Relaxed surfaces of GaTi2Ir3 (C2/m)

Miller indices refer to the conventional cell with roughly a = 8.0 Å, b = 4.1 Å, c = 5.4 Å, beta = 99.3°. A slab's termination, or an adsorbate's site, needn't be the most stable one. Unless it was free, the lattice is the bulk crystal's, which may come from another functional.

A (310) slab (5 Ga, 15 Ir and 10 Ti atoms), relaxed in PBEsol:
30
Lattice="5.3545 0 0 0.7387 7.2814 0 0 0 23.6354" pbc="T T F"
Ga 0.395 3.672 7.256
Ti 1.831 1.263 7.376
Ti 4.276 6.051 7.393
Ir 1.621 6.111 7.546
Ir 4.509 1.224 7.563
Ir 3.078 3.653 7.58
Ir 2.646 0.004 9.561
Ti 3.868 2.401 9.628
Ir 1.17 2.451 9.581
Ti 2.161 4.86 9.576
Ir 4.88 4.852 9.631
Ga 6.041 7.274 9.622
Ti 1.464 1.038 11.768
Ir 4.136 0.974 11.837
Ir 2.677 3.438 11.818
Ga 5.355 3.438 11.818
Ir 1.219 5.902 11.799
Ti 3.891 5.838 11.867
Ir 0.474 2.024 14.005
Ti 1.486 4.475 14.008
Ga 5.407 6.884 14.013
Ti 3.193 2.016 14.059
Ir 4.185 4.425 14.054
Ir 2.708 6.872 14.074
Ir 3.734 0.765 16.089
Ir 2.276 3.223 16.056
Ir 0.846 5.652 16.072
Ti 1.079 0.825 16.242
Ti 3.523 5.613 16.259
Ga 4.959 3.204 16.379

A (11-2) slab (5 Ga, 15 Ir and 10 Ti atoms), relaxed in PBEsol:
30
Lattice="4.4929 0 0 -0.102 8.6205 0 0 0 23.7355" pbc="T T F"
Ti 3.024 0.058 7.349
Ga 2.955 2.885 7.283
Ti 2.937 5.716 7.46
Ir 0.73 1.471 7.616
Ir 0.67 4.288 7.591
Ir 0.683 7.206 7.584
Ir 2.954 7.226 9.545
Ir 3.061 1.46 9.621
Ti 0.868 2.945 9.623
Ir 3.071 4.31 9.7
Ga 0.805 5.761 9.681
Ti 0.711 8.581 9.653
Ir 1.215 1.476 11.809
Ti 3.469 5.85 11.801
Ga 3.516 0.025 11.868
Ti 3.461 2.821 11.934
Ir 1.219 4.336 11.868
Ir 1.222 7.196 11.926
Ir 3.859 4.361 14.036
Ti 1.726 0.09 14.083
Ga 1.632 2.91 14.054
Ti 1.569 5.726 14.112
Ir 3.869 7.211 14.114
Ir 3.976 1.446 14.19
Ir 1.767 4.383 16.144
Ir 1.707 7.2 16.119
Ir 1.754 1.465 16.152
Ti 3.993 2.955 16.275
Ti 3.906 8.613 16.387
Ga 3.975 5.786 16.452

A (001) slab (6 Ga, 18 Ir and 12 Ti atoms), relaxed in PBEsol:
36
Lattice="4.0852 0 0 0 8.0035 0 0 0 30.4875" pbc="T T F"
Ga 0 7.518 7.527
Ir 0 2.11 8.457
Ir 2.043 6.307 8.482
Ti 0 4.772 8.84
Ti 2.043 0.77 8.962
Ir 2.043 3.512 9.884
Ir 0 7.363 10.16
Ti 0 1.969 10.84
Ti 2.043 5.946 10.939
Ir 2.043 0.527 11.729
Ir 0 4.511 11.66
Ga 2.043 2.978 12.54
Ga 0 6.955 12.679
Ir 0 1.455 13.575
Ir 2.043 5.414 13.581
Ti 0 3.96 14.257
Ti 2.043 7.978 14.297
Ir 2.043 2.556 15.217
Ir 0 6.484 15.27
Ti 0 1.062 16.191
Ti 2.043 5.08 16.23
Ir 0 3.626 16.906
Ir 2.043 7.585 16.913
Ga 2.043 2.084 17.809
Ga 0 6.062 17.948
Ir 0 0.509 18.759
Ir 2.043 4.529 18.828
Ti 0 3.094 19.549
Ti 2.043 7.071 19.647
Ir 2.043 1.677 20.328
Ir 0 5.528 20.603
Ti 0 0.266 21.525
Ti 2.043 4.268 21.648
Ir 0 2.733 22.006
Ir 2.043 6.93 22.03
Ga 2.043 1.522 22.961

A (100) slab (4 Ga, 12 Ir and 8 Ti atoms), relaxed in PBEsol with the first 8 atoms held:
24
Lattice="4.0852 0 0 0 5.3545 0 0 0 29.1857" pbc="T T F"
Ti 0 4.634 12.529
Ir 0 1.96 12.646
Ir 2.043 0.256 13.853
Ti 2.043 2.937 13.97
Ga 0 1.477 15.216
Ir 0 4.155 15.216
Ti 2.043 0.018 16.462
Ir 2.043 2.699 16.579
Ga 0 0.261 7.41
Ir 0 2.89 7.598
Ti 2.043 4.028 8.526
Ir 2.043 1.208 8.735
Ti 0 2.328 9.965
Ir 0 4.969 10.025
Ga 2.043 0.818 11.276
Ir 2.043 3.456 11.267
Ir 0 0.983 17.802
Ti 0 3.666 17.928
Ga 2.043 2.113 19.095
Ir 2.043 4.781 19.107
Ti 0 0.661 20.456
Ir 0 3.409 20.568
Ir 2.043 1.53 21.507
Ti 2.043 4.253 21.747
